Relaxed structures from a DFT study of Cl at the Σ11 (113)[1-10] symmetric tilt grain boundary in fcc Cu

They can include metastable forms and reference structures, such as a clean host or a free molecule. Learned potentials proposed many of the starting structures, and made any amorphous part.

A slab (ClCu175), relaxed in r2SCAN with the first 24 atoms held:
176
Lattice="5.0567 -8.3857 0 5.0567 8.3857 0 0 0 35.59" pbc="T T F"
Cu 3.157 -3.975 16.061
Cu 5.686 -3.975 16.061
Cu 1.893 0.218 16.061
Cu 4.422 0.218 16.061
Cu 6.95 0.218 16.061
Cu 9.479 0.218 16.061
Cu 3.157 4.411 16.061
Cu 5.686 4.411 16.061
Cu 5.686 -6.247 17.254
Cu 1.893 -2.054 17.254
Cu 4.422 -2.054 17.254
Cu 6.95 -2.054 17.254
Cu 3.158 2.139 17.254
Cu 5.686 2.139 17.254
Cu 8.214 2.139 17.254
Cu 4.422 6.332 17.254
Cu 3.157 -3.977 18.452
Cu 5.686 -3.977 18.452
Cu 1.893 0.216 18.452
Cu 4.422 0.216 18.452
Cu 6.95 0.216 18.452
Cu 9.479 0.216 18.452
Cu 3.157 4.409 18.452
Cu 5.686 4.409 18.452
Cu 4.448 -4.369 6.507
Cu 6.976 -4.37 6.508
Cu 0.656 -0.176 6.508
Cu 3.184 -0.177 6.507
Cu 5.712 -0.176 6.508
Cu 8.241 -0.176 6.509
Cu 4.448 4.016 6.508
Cu 6.977 4.016 6.507
Cu 4.448 -6.656 7.432
Cu 3.184 -2.464 7.432
Cu 5.712 -2.464 7.432
Cu 8.24 -2.464 7.433
Cu 1.92 1.729 7.432
Cu 4.448 1.729 7.432
Cu 6.976 1.729 7.432
Cu 5.713 5.922 7.432
Cu 3.182 -4.776 8.56
Cu 5.71 -4.776 8.56
Cu 1.918 -0.583 8.56
Cu 4.446 -0.583 8.56
Cu 6.974 -0.583 8.56
Cu 9.503 -0.583 8.56
Cu 3.182 3.61 8.56
Cu 5.71 3.61 8.56
Cu 5.708 -7.044 9.624
Cu 1.915 -2.851 9.625
Cu 4.443 -2.851 9.624
Cu 6.971 -2.851 9.625
Cu 3.179 1.342 9.625
Cu 5.707 1.342 9.625
Cu 8.236 1.342 9.625
Cu 4.443 5.535 9.624
Cu 4.44 -5.134 10.71
Cu 6.968 -5.134 10.71
Cu 0.647 -0.941 10.71
Cu 3.175 -0.941 10.71
Cu 5.704 -0.941 10.71
Cu 8.232 -0.941 10.71
Cu 4.439 3.252 10.71
Cu 6.968 3.252 10.71
Cu 3.171 -3.225 11.782
Cu 5.699 -3.224 11.782
Cu 1.906 0.968 11.783
Cu 4.434 0.969 11.782
Cu 6.963 0.968 11.783
Cu 9.491 0.968 11.782
Cu 3.17 5.161 11.782
Cu 5.699 5.161 11.782
Cu 5.695 -5.515 12.871
Cu 1.903 -1.322 12.871
Cu 4.431 -1.322 12.871
Cu 6.959 -1.322 12.871
Cu 3.166 2.871 12.871
Cu 5.695 2.871 12.871
Cu 8.223 2.87 12.871
Cu 4.431 7.063 12.871
Cu 4.427 -3.605 13.928
Cu 6.955 -3.604 13.928
Cu 0.634 0.588 13.928
Cu 3.163 0.588 13.929
Cu 5.691 0.588 13.928
Cu 8.22 0.588 13.927
Cu 4.427 4.781 13.928
Cu 6.955 4.781 13.928
Cu 4.425 -5.892 15.046
Cu 3.161 -1.7 15.047
Cu 5.69 -1.7 15.046
Cu 8.218 -1.7 15.047
Cu 1.897 2.493 15.046
Cu 4.425 2.494 15.046
Cu 6.953 2.493 15.047
Cu 5.689 6.686 15.046
Cu 4.424 -5.894 19.459
Cu 3.161 -1.702 19.463
Cu 5.689 -1.701 19.464
Cu 8.219 -1.701 19.462
Cu 1.897 2.491 19.459
Cu 4.426 2.491 19.463
Cu 6.954 2.492 19.462
Cu 5.689 6.684 19.462
Cu 4.428 -3.604 20.585
Cu 6.958 -3.605 20.584
Cu 0.635 0.589 20.585
Cu 3.164 0.587 20.587
Cu 5.693 0.587 20.583
Cu 8.222 0.588 20.587
Cu 4.43 4.782 20.588
Cu 6.956 4.781 20.587
Cu 5.695 -5.515 21.629
Cu 1.9 -1.321 21.637
Cu 4.428 -1.323 21.642
Cu 6.963 -1.323 21.634
Cu 3.166 2.869 21.633
Cu 5.697 2.87 21.636
Cu 8.225 2.87 21.635
Cu 4.434 7.064 21.638
Cu 3.169 -3.222 22.732
Cu 5.7 -3.225 22.727
Cu 1.905 0.968 22.73
Cu 4.436 0.966 22.731
Cu 6.961 0.968 22.732
Cu 9.492 0.968 22.733
Cu 3.172 5.162 22.73
Cu 5.701 5.163 22.738
Cu 4.442 -5.133 23.794
Cu 6.968 -5.134 23.791
Cu 0.645 -0.936 23.812
Cu 3.162 -0.937 23.809
Cu 5.707 -0.939 23.793
Cu 8.236 -0.939 23.802
Cu 4.439 3.252 23.791
Cu 6.97 3.253 23.799
Cu 5.71 -7.039 24.883
Cu 1.913 -2.841 24.894
Cu 4.445 -2.85 24.874
Cu 6.974 -2.849 24.878
Cu 3.176 1.342 24.88
Cu 8.234 1.34 24.878
Cu 5.708 1.351 24.892
Cu 4.445 5.543 24.887
Cu 4.445 -0.573 25.944
Cu 3.19 3.62 25.949
Cu 3.182 -4.762 25.951
Cu 5.72 -4.768 25.958
Cu 6.974 -0.566 25.96
Cu 9.51 -0.556 25.993
Cu 1.896 -0.549 26.006
Cu 5.711 3.633 25.959
Cu 4.462 -6.66 27.022
Cu 3.182 -2.49 27.018
Cu 5.711 -2.498 27.017
Cu 8.248 -2.495 27.029
Cu 4.445 1.695 27.019
Cu 6.999 1.706 27.041
Cu 1.895 1.715 27.058
Cu 5.714 5.899 27.051
Cu 4.46 -4.389 28.097
Cu 6.982 -4.407 28.105
Cu 3.19 -0.191 28.14
Cu 5.703 -0.194 28.143
Cu 8.207 -0.22 28.123
Cu 0.662 -0.127 28.236
Cu 4.455 4.013 28.151
Cu 7.01 3.985 28.157
Cu 1.937 -2.11 29.076
Cu 4.446 -2.109 29.069
Cu 6.954 -2.142 29.069
Cu 3.233 2.093 29.054
Cu 5.721 2.106 29.067
Cu 8.246 2.089 29.138
Cu 4.444 6.263 29.097
Cl 9.645 0.716 30.261
